Relaxed point defects in RbTeTaO6 (P2/c)

Each is one defect in a periodic cell, named by the atoms that it adds and removes. Nearby atoms may have rearranged, and its site needn't be the most stable one. Unless it was free, the lattice is the bulk crystal's, which may come from another functional.

One O vacancy (O47Rb8Ta8Te8), relaxed in HSE06:
71
Lattice="7.2592 -7.2665 -0.0415 14.5184 0 -0.0829 7.2001 -7.2665 10.2331" pbc="T T T"
Te 14.482 -7.26 -0.062
Ta 7.232 -3.671 -0.009
Te 14.495 -0.07 -0.022
O 14.513 -5.48 0.577
O 7.344 -5.442 0.701
Rb 17.963 -5.279 1.129
O 13.167 -2.9 1.052
O 8.891 -7.685 1.176
O 13.158 -7.643 1.234
O 15.946 -7.616 1.195
Rb 10.863 -5.506 1.233
O 8.715 -3.106 1.215
O 5.897 -3.191 1.318
O 15.896 -3.174 1.255
O 10.899 -1.701 1.818
O 3.628 -1.854 1.918
Te 16.36 -9.039 2.43
Te 9.103 -9.039 2.486
Ta 12.731 -9.109 2.559
Ta 12.677 -1.985 2.629
O 21.801 -8.829 2.969
O 14.615 -9.018 3.17
O 16.754 -7.63 3.693
O 19.522 -7.638 3.691
O 9.571 -3.136 3.703
O 9.466 -7.638 3.781
Rb 14.516 -5.623 3.816
O 12.368 -3.342 3.77
O 16.675 -3.104 3.755
O 12.222 -7.664 3.877
Rb 7.231 -5.427 3.901
O 5.011 -3.153 3.921
O 18.104 -5.469 4.316
O 10.824 -5.492 4.425
Ta 25.337 -10.888 5.017
Te 18.153 -7.244 4.973
Ta 18.046 -10.929 5.101
Te 10.835 -7.268 5.099
O 18.235 -9.039 5.597
O 10.816 -9.036 5.786
O 16.776 -6.924 6.234
O 19.562 -6.85 6.221
O 19.484 -11.388 6.349
O 23.937 -11.412 6.251
O 16.688 -11.317 6.316
Rb 21.764 -9.055 6.348
O 9.46 -6.84 6.325
O 12.19 -11.375 6.423
O 12.228 -6.897 6.402
Rb 14.364 -9.105 6.488
O 14.394 -5.559 6.954
O 7.151 -5.471 6.977
Ta 16.276 -5.516 7.588
Te 19.9 -5.493 7.591
Ta 16.237 -12.716 7.673
Te 12.638 -5.477 7.651
O 25.384 -12.847 8.198
O 18.122 -12.754 8.27
O 20.332 -11.377 8.831
O 20.284 -6.914 8.781
O 23.178 -11.46 8.88
O 13.041 -11.414 8.919
O 15.824 -11.306 8.879
Rb 17.989 -9.116 8.894
O 12.991 -6.877 8.937
O 15.77 -6.926 8.914
Rb 10.735 -9.016 8.998
O 8.5 -6.8 9.027
O 21.953 -9.126 9.29
O 14.372 -9.031 9.568
Ta 21.78 -10.855 10.068
